Relaxed surfaces of GeZrSb (P4/nmm)

Miller indices refer to the conventional cell with roughly a = 3.8 Å, c = 8.6 Å. A slab's termination, or an adsorbate's site, needn't be the most stable one. Unless it was free, the lattice is the bulk crystal's, which may come from another functional.

A (101) slab (8 Ge, 8 Sb and 8 Zr atoms), relaxed in r2SCAN:
24
Lattice="3.8223 0 0 0 9.5024 0 0 0 28.023" pbc="T T F"
Sb 0 2.581 7.557
Ge 0 7.931 7.964
Zr 1.911 0.507 8.753
Zr 0 5.317 8.829
Ge 1.911 7.283 9.599
Sb 1.911 3.368 9.913
Sb 0 0.775 10.971
Ge 0 6.444 11.437
Zr 0 3.69 12.246
Zr 1.911 8.434 12.285
Ge 1.911 5.667 13.13
Sb 1.911 1.803 13.502
Sb 0 8.745 14.521
Ge 0 4.882 14.893
Zr 0 2.114 15.738
Zr 1.911 6.858 15.776
Ge 1.911 4.105 16.586
Sb 1.911 0.272 17.052
Sb 0 7.181 18.11
Ge 0 3.266 18.424
Zr 1.911 5.232 19.194
Zr 0 0.539 19.27
Ge 1.911 2.617 20.059
Sb 1.911 7.968 20.466

A (001) slab (4 Ge, 4 Sb and 4 Zr atoms), relaxed in r2SCAN:
12
Lattice="3.8223 0 0 0 3.8223 0 0 0 30.4728" pbc="T T F"
Sb 0 1.911 7.612
Zr 1.911 0 8.677
Ge 0 0 10.893
Ge 1.911 1.911 10.893
Zr 0 1.911 13.042
Sb 1.911 0 14.266
Sb 0 1.911 16.206
Zr 1.911 0 17.43
Ge 0 0 19.579
Ge 1.911 1.911 19.579
Zr 0 1.911 21.796
Sb 1.911 0 22.861

A (112) slab (10 Ge, 10 Sb and 10 Zr atoms), relaxed in r2SCAN:
30
Lattice="5.4055 0 0 0 10.2423 0 0 0 25.4617" pbc="T T F"
Sb 1.351 4.675 7.35
Sb 1.351 0.025 7.817
Zr 4.054 4.883 8.292
Ge 0.013 7.341 8.318
Ge 2.69 7.341 8.318
Zr 4.054 9.826 8.324
Sb 4.054 2.333 9.578
Zr 1.351 3.491 10.314
Zr 1.351 8.48 10.542
Ge 2.736 5.988 10.561
Ge 5.372 5.988 10.561
Sb 4.054 9.396 11.094
Sb 1.351 0.976 11.987
Zr 4.054 1.988 12.585
Ge 0.034 4.537 12.731
Ge 2.669 4.537 12.731
Zr 4.054 7.085 12.877
Sb 1.351 8.097 13.475
Sb 4.054 9.92 14.368
Zr 1.351 0.593 14.919
Ge 2.736 3.086 14.9
Ge 5.372 3.086 14.9
Zr 1.351 5.582 15.148
Sb 4.054 6.741 15.884
Ge 0.013 1.733 17.144
Ge 2.69 1.733 17.144
Zr 4.054 9.49 17.137
Zr 4.054 4.19 17.17
Sb 1.351 9.048 17.645
Sb 1.351 4.399 18.112

A (111) slab (10 Ge, 10 Sb and 10 Zr atoms), relaxed in r2SCAN:
30
Lattice="5.4055 0 0 2.7028 9.1099 0 0 0 26.6181" pbc="T T F"
Sb 4.054 2.579 7.55
Zr 1.351 1.62 7.722
Ge 2.749 8.221 8.219
Ge 5.359 8.221 8.219
Sb 6.757 4.929 8.29
Zr 4.054 5.773 8.827
Zr 4.054 0.877 10.032
Sb 1.351 2.065 10.476
Ge 2.719 7.505 10.734
Ge 5.389 7.505 10.734
Sb 4.054 3.844 10.991
Zr 6.757 5.033 11.325
Zr 1.351 0.083 12.702
Sb 4.054 1.165 12.998
Ge 2.699 6.704 13.309
Ge 5.41 6.704 13.309
Sb 1.351 3.134 13.62
Zr 4.054 4.215 13.916
Zr 6.757 8.375 15.293
Sb 1.351 0.455 15.627
Ge 2.719 5.904 15.884
Ge 5.389 5.904 15.884
Sb 4.054 2.234 16.142
Zr 1.351 3.421 16.586
Zr 4.054 7.636 17.791
Sb 6.757 8.479 18.328
Ge 2.749 5.187 18.399
Ge 5.359 5.187 18.399
Zr 4.054 2.679 18.896
Sb 1.351 1.72 19.068

A (113) slab (12 Ge, 12 Sb and 12 Zr atoms), relaxed in r2SCAN:
36
Lattice="5.4055 0 0 2.7028 11.8924 0 0 0 27.5266" pbc="T T F"
Sb 1.351 3.831 7.563
Zr 4.054 3.771 8.543
Ge 2.723 6.27 8.956
Ge 5.386 6.27 8.956
Sb 6.757 9.767 9.131
Sb 4.054 1.009 9.405
Zr 4.054 8.791 9.423
Zr 1.351 2.111 10.259
Ge 2.716 4.534 10.923
Ge 5.392 4.534 10.923
Zr 6.757 7.02 11.343
Sb 4.054 11.185 11.289
Sb 4.054 7.857 12.073
Zr 4.054 0.154 12.218
Ge 2.691 2.668 12.818
Ge 5.417 2.668 12.818
Zr 4.054 5.17 13.394
Sb 6.757 9.324 13.402
Sb 6.757 6.083 14.125
Zr 4.054 10.237 14.133
Ge 2.714 0.847 14.708
Ge 5.394 0.847 14.708
Zr 1.351 3.361 15.308
Sb 4.054 7.55 15.454
Sb 4.054 4.222 16.237
Zr 6.757 8.387 16.184
Ge 2.716 10.872 16.604
Ge 5.392 10.872 16.604
Zr 4.054 1.404 17.267
Sb 1.351 2.505 18.122
Zr 4.054 6.616 18.103
Sb 1.351 5.64 18.396
Ge 2.723 9.136 18.571
Ge 5.386 9.136 18.571
Zr 4.054 11.636 18.984
Sb 6.757 11.576 19.963

A (223) slab (18 Ge, 18 Sb and 18 Zr atoms), relaxed in r2SCAN:
54
Lattice="5.4055 0 0 2.7028 19.196 0 0 0 25.4163" pbc="T T F"
Sb 6.757 15.26 7.361
Sb 4.054 2.133 7.523
Zr 1.351 1.406 7.777
Ge 2.725 18.062 7.984
Ge 5.383 18.062 7.984
Zr 4.054 15.605 8.263
Sb 1.351 4.429 8.734
Sb 6.757 11.314 8.814
Zr 4.054 10.325 8.852
Ge 2.738 7.743 9.082
Ge 5.37 7.743 9.082
Zr 4.054 5.245 9.391
Sb 4.054 13.251 9.901
Zr 4.054 0.288 10.049
Zr 6.757 14.434 10.412
Ge 2.727 16.972 10.37
Ge 5.381 16.972 10.37
Sb 1.351 1.309 10.545
Zr 1.351 9.284 11.069
Sb 4.054 3.092 11.362
Ge 2.723 6.727 11.461
Ge 5.385 6.727 11.461
Sb 4.054 10.274 11.643
Zr 1.351 4.199 11.749
Sb 6.757 12.136 12.363
Zr 4.054 18.338 12.557
Ge 2.677 15.771 12.708
Ge 5.431 15.771 12.708
Zr 4.054 13.204 12.859
Sb 4.054 0.211 13.053
Zr 4.054 8.147 13.667
Sb 1.351 2.072 13.773
Ge 2.682 5.619 13.955
Ge 5.426 5.619 13.955
Sb 1.351 9.254 14.054
Zr 4.054 3.062 14.348
Sb 4.054 11.037 14.872
Ge 2.727 14.57 15.046
Ge 5.381 14.57 15.046
Zr 6.757 17.108 15.004
Zr 6.757 12.058 15.367
Sb 4.054 18.291 15.515
Zr 1.351 7.101 16.026
Ge 2.667 4.603 16.334
Ge 5.441 4.603 16.334
Sb 4.054 1.033 16.603
Zr 1.351 2.021 16.564
Sb 4.054 7.917 16.682
Zr 4.054 15.937 17.153
Ge 2.725 13.48 17.432
Ge 5.383 13.48 17.432
Zr 4.054 10.94 17.639
Sb 6.757 10.214 17.893
Sb 6.757 16.283 18.055

A (110) slab (20 Ge, 20 Sb and 20 Zr atoms), relaxed in r2SCAN:
60
Lattice="8.6997 0 0 0 10.8111 0 0 0 28.5138" pbc="T T F"
Ge 0.015 2.78 7.776
Ge 0.027 10.728 7.826
Sb 6.002 1.355 8.401
Sb 3.081 4.093 8.576
Sb 3.152 9.445 8.619
Sb 5.359 6.751 8.739
Zr 2.136 1.36 8.926
Zr 6.527 9.431 8.939
Zr 6.539 4.081 8.967
Zr 2.203 6.771 9.024
Ge 0.006 5.396 10.172
Ge 8.696 8.124 10.215
Ge 0.033 0.007 10.347
Ge 0.035 2.712 10.3
Zr 6.528 1.359 11.511
Zr 2.21 4.067 11.517
Zr 6.492 6.76 11.543
Zr 2.209 9.449 11.527
Sb 5.335 9.484 11.533
Sb 3.402 1.349 11.555
Sb 5.316 4.043 11.555
Sb 3.394 6.759 11.58
Ge 0.004 5.408 12.847
Ge 0.003 8.107 12.87
Ge 8.693 0 12.977
Ge 0.001 2.713 12.954
Sb 5.341 1.349 14.245
Zr 2.192 1.356 14.249
Sb 3.367 9.453 14.249
Zr 6.519 9.467 14.243
Zr 6.508 4.05 14.265
Sb 3.359 4.057 14.269
Zr 2.181 6.75 14.271
Sb 5.333 6.763 14.265
Ge 0.007 5.406 15.537
Ge 8.699 2.692 15.56
Ge 8.696 8.109 15.644
Ge 8.696 10.809 15.666
Sb 5.306 9.457 16.934
Zr 6.49 1.338 16.997
Sb 3.384 1.363 16.959
Zr 2.171 4.046 17.003
Sb 5.298 4.057 16.959
Sb 3.365 6.733 16.981
Zr 6.491 6.768 16.987
Zr 2.207 9.456 16.97
Ge 8.664 2.694 18.213
Ge 8.667 5.399 18.166
Ge 8.694 0.009 18.341
Ge 0.004 8.093 18.299
Zr 2.161 1.324 19.547
Zr 6.496 9.446 19.49
Zr 6.564 4.045 19.587
Zr 2.172 6.785 19.575
Sb 3.341 9.465 19.775
Sb 5.619 1.313 19.938
Sb 5.547 6.772 19.895
Sb 2.698 4.05 20.112
Ge 8.685 2.626 20.738
Ge 8.673 5.488 20.687

A (114) slab (14 Ge, 14 Sb and 14 Zr atoms), relaxed in r2SCAN:
42
Lattice="5.4055 0 0 0 13.8767 0 0 0 28.7489" pbc="T T F"
Sb 1.351 3.206 7.693
Zr 4.054 3.006 8.64
Sb 4.054 0.226 9.139
Ge 2.729 5.403 9.432
Ge 5.379 5.403 9.432
Zr 1.351 1.032 10.071
Sb 1.351 8.96 10.1
Zr 4.054 7.852 10.243
Sb 1.351 11.88 10.878
Ge 0.002 3.362 11.101
Ge 2.701 3.362 11.101
Zr 4.054 12.726 11.762
Zr 1.351 5.758 11.891
Sb 4.054 9.851 12.479
Ge 0.013 1.225 12.706
Ge 2.69 1.225 12.706
Sb 4.054 6.48 12.71
Zr 1.351 10.606 13.48
Zr 4.054 3.637 13.62
Sb 1.351 7.729 14.262
Ge 0 13.014 14.374
Ge 2.703 13.014 14.374
Sb 1.351 4.422 14.487
Zr 4.054 8.514 15.129
Zr 1.351 1.545 15.269
Sb 4.054 5.671 16.039
Ge 0.013 10.926 16.043
Ge 2.69 10.926 16.043
Sb 4.054 2.3 16.27
Zr 1.351 6.393 16.858
Zr 4.054 13.301 16.987
Ge 0.002 8.789 17.648
Ge 2.701 8.789 17.648
Sb 1.351 0.271 17.871
Zr 4.054 4.299 18.506
Sb 1.351 3.191 18.649
Zr 1.351 11.119 18.678
Ge 2.729 6.748 19.317
Ge 5.379 6.748 19.317
Sb 4.054 11.925 19.61
Zr 4.054 9.145 20.109
Sb 1.351 8.945 21.056

A (114) slab (20 Ge, 20 Sb and 20 Zr atoms), relaxed in r2SCAN:
60
Lattice="5.4055 0 0 0 13.8767 0 0 0 33.8322" pbc="T T F"
Sb 1.351 3.216 7.678
Zr 4.054 3.007 8.627
Sb 4.054 0.233 9.132
Ge 2.733 5.396 9.432
Ge 5.376 5.396 9.432
Zr 1.351 1.039 10.059
Sb 1.351 8.917 10.145
Zr 4.054 7.827 10.27
Sb 1.351 11.867 10.885
Ge 0.007 3.373 11.093
Ge 2.696 3.373 11.093
Zr 4.054 12.709 11.737
Zr 1.351 5.805 11.869
Sb 4.054 9.826 12.508
Ge 0.008 1.206 12.688
Ge 2.694 1.206 12.688
Sb 4.054 6.501 12.768
Zr 1.351 10.573 13.487
Zr 4.054 3.651 13.578
Sb 1.351 7.724 14.294
Ge 2.705 12.987 14.35
Ge 5.403 12.987 14.35
Sb 1.351 4.414 14.487
Zr 1.351 1.529 15.21
Zr 4.054 8.504 15.204
Sb 4.054 5.643 16.014
Ge 0.005 10.888 16.059
Ge 2.698 10.888 16.059
Sb 4.054 2.3 16.182
Zr 1.351 6.415 16.931
Zr 4.054 13.295 16.902
Sb 1.351 3.534 17.65
Sb 1.351 0.191 17.819
Ge 2.708 8.823 17.774
Ge 5.401 8.823 17.774
Zr 4.054 4.305 18.622
Zr 1.351 11.207 18.629
Sb 4.054 1.42 19.345
Ge 0.003 6.723 19.482
Ge 2.7 6.723 19.482
Sb 4.054 11.987 19.539
Zr 1.351 2.183 20.255
Zr 4.054 9.138 20.346
Ge 2.711 4.628 21.145
Ge 5.397 4.628 21.145
Sb 1.351 13.209 21.064
Sb 1.351 9.884 21.324
Zr 4.054 0.029 21.963
Zr 1.351 7.002 22.096
Ge 2.71 2.461 22.739
Ge 5.399 2.461 22.739
Sb 4.054 7.844 22.947
Zr 1.351 11.884 23.562
Sb 4.054 10.793 23.687
Zr 4.054 4.795 23.773
Ge 0.03 0.438 24.401
Ge 2.673 0.438 24.401
Sb 1.351 5.601 24.701
Zr 1.351 2.827 25.205
Sb 4.054 2.618 26.154

A (221) slab (16 Ge, 16 Sb and 16 Zr atoms), relaxed in r2SCAN with the first 19 atoms held:
48
Lattice="5.4055 0 0 2.7028 17.6081 0 0 0 25.3499" pbc="T T F"
Sb 4.054 4.628 10.653
Zr 1.351 5.831 10.84
Ge 2.703 16.778 11.173
Ge 5.406 16.778 11.173
Zr 4.054 10.118 11.506
Sb 6.757 11.321 11.693
Sb 4.054 13.225 11.989
Zr 6.757 14.427 12.175
Ge 2.703 7.767 12.508
Ge 5.406 7.767 12.508
Zr 1.351 1.107 12.841
Sb 4.054 2.309 13.028
Sb 1.351 4.213 13.324
Zr 4.054 5.416 13.511
Ge 2.703 16.364 13.844
Ge 5.406 16.364 13.844
Zr 6.757 9.703 14.177
Sb 4.054 10.906 14.364
Sb 6.757 12.81 14.659
Sb 4.054 3.01 7.484
Zr 1.351 1.979 7.685
Sb 1.351 5.217 7.859
Zr 4.054 6.173 8.298
Sb 4.054 10.511 8.267
Ge 2.751 17.161 8.609
Ge 5.358 17.161 8.609
Zr 6.757 10.499 9.009
Sb 6.757 13.57 9.226
Zr 4.054 14.832 9.572
Ge 2.731 8.162 9.841
Ge 5.377 8.162 9.841
Zr 4.054 1.558 10.136
Sb 1.351 2.707 10.374
Zr 4.054 13.991 14.878
Ge 2.703 7.391 15.107
Ge 5.406 7.391 15.107
Zr 4.054 0.698 15.423
Sb 1.351 1.908 15.718
Zr 1.351 5.056 16.089
Ge 2.659 16.008 16.41
Ge 5.449 16.008 16.41
Sb 4.054 4.427 16.796
Zr 4.054 9.316 16.825
Sb 6.757 10.36 17.116
Zr 6.757 13.596 17.329
Ge 2.681 7.012 17.647
Ge 5.428 7.012 17.647
Sb 4.054 12.602 17.57

A (107) slab (18 Ge, 18 Sb and 18 Zr atoms), relaxed in r2SCAN:
54
Lattice="3.8223 0 0 0 28.1348 0 0 0 29.1235" pbc="T T F"
Sb 1.911 1.617 7.471
Zr 0 3.534 8.31
Sb 1.911 26.2 8.835
Zr 0 0.189 9.296
Ge 0 6.048 9.489
Sb 1.911 22.581 10.018
Ge 1.911 4.451 10.214
Zr 0 24.728 10.459
Ge 0 2.591 10.9
Sb 1.911 18.956 11.182
Ge 1.911 0.824 11.425
Zr 1.911 6.906 11.522
Zr 0 21.098 11.616
Ge 0 27.168 11.989
Sb 0 9.171 12.177
Sb 1.911 15.316 12.291
Ge 1.911 25.355 12.564
Zr 0 17.453 12.769
Zr 1.911 3.314 12.895
Ge 0 23.56 13.141
Sb 0 5.538 13.276
Sb 1.911 11.667 13.408
Ge 1.911 21.739 13.71
Zr 0 13.846 13.891
Zr 1.911 27.79 14.07
Ge 0 19.921 14.276
Sb 1.911 8.029 14.433
Sb 0 1.859 14.69
Ge 1.911 18.102 14.848
Zr 0 10.232 15.054
Zr 1.911 24.177 15.232
Ge 0 16.284 15.414
Sb 0 26.356 15.715
Sb 1.911 4.35 15.848
Ge 1.911 14.462 15.982
Zr 0 6.574 16.228
Zr 1.911 20.569 16.355
Ge 0 12.668 16.56
Sb 0 22.707 16.833
Sb 1.911 0.717 16.946
Ge 1.911 10.854 17.135
Zr 1.911 16.925 17.507
Zr 0 2.982 17.601
Ge 0 9.064 17.699
Sb 0 19.067 17.942
Ge 1.911 7.297 18.223
Zr 1.911 13.295 18.664
Ge 0 5.436 18.91
Sb 0 15.442 19.106
Ge 1.911 3.839 19.635
Zr 1.911 9.699 19.828
Sb 0 11.822 20.288
Zr 1.911 6.353 20.813
Sb 0 8.271 21.652

A (321) slab (20 Ge, 20 Sb and 20 Zr atoms), relaxed in r2SCAN:
60
Lattice="10.2423 0 0 3.1102 11.7924 0 0 0 25.2302" pbc="T T F"
Sb 11.137 8.769 7.175
Ge 8.872 3.055 7.825
Sb 10.709 5.989 8.095
Zr 3.367 7.676 8.109
Sb 3.985 4.875 8.23
Zr 8.552 7.764 8.187
Ge 10.362 0.791 8.427
Sb 7.389 0.612 8.799
Ge 4.574 10.198 8.765
Zr 6.313 3.27 8.913
Zr 1.264 3.279 8.972
Ge 5.965 8.006 9.102
Sb 3.574 1.479 9.211
Ge 7.428 5.736 9.702
Zr 12.217 10.43 9.93
Zr 7.014 10.516 10.119
Ge 8.908 3.597 10.294
Sb 9.535 9.006 10.48
Sb 2.354 7.618 10.714
Ge 10.315 1.306 10.881
Zr 4.808 5.995 10.978
Zr 9.966 6.117 11.081
Ge 4.498 10.788 11.301
Sb 5.264 3.126 11.545
Sb 2.13 4.442 11.481
Ge 5.948 8.525 11.776
Zr 7.709 1.55 11.962
Zr 2.601 1.567 12.058
Ge 7.383 6.303 12.273
Sb 8.151 11.715 12.486
Sb 11.165 10.497 12.744
Ge 8.822 4.118 12.957
Zr 3.362 8.853 13.173
Zr 8.496 8.871 13.269
Ge 10.257 1.895 13.454
Sb 3.833 5.978 13.749
Sb 10.941 7.294 13.686
Ge 4.576 11.425 13.929
Zr 6.24 4.303 14.149
Zr 11.397 4.426 14.252
Ge 5.891 9.114 14.349
Sb 3.609 2.803 14.516
Sb 6.671 1.415 14.75
Ge 7.298 6.823 14.936
Zr 12.301 11.697 15.111
Zr 7.099 11.783 15.3
Ge 8.778 4.684 15.528
Sb 2.389 8.942 16.019
Ge 10.24 2.414 16.129
Zr 4.699 7.141 16.258
Zr 9.893 7.15 16.317
Sb 8.816 9.808 16.431
Ge 1.389 0.223 16.465
Ge 5.844 9.629 16.803
Zr 7.654 2.657 17.043
Sb 1.978 5.545 17
Zr 2.596 2.744 17.121
Sb 5.496 4.431 17.135
Ge 7.333 7.365 17.405
Sb 5.068 1.651 18.055
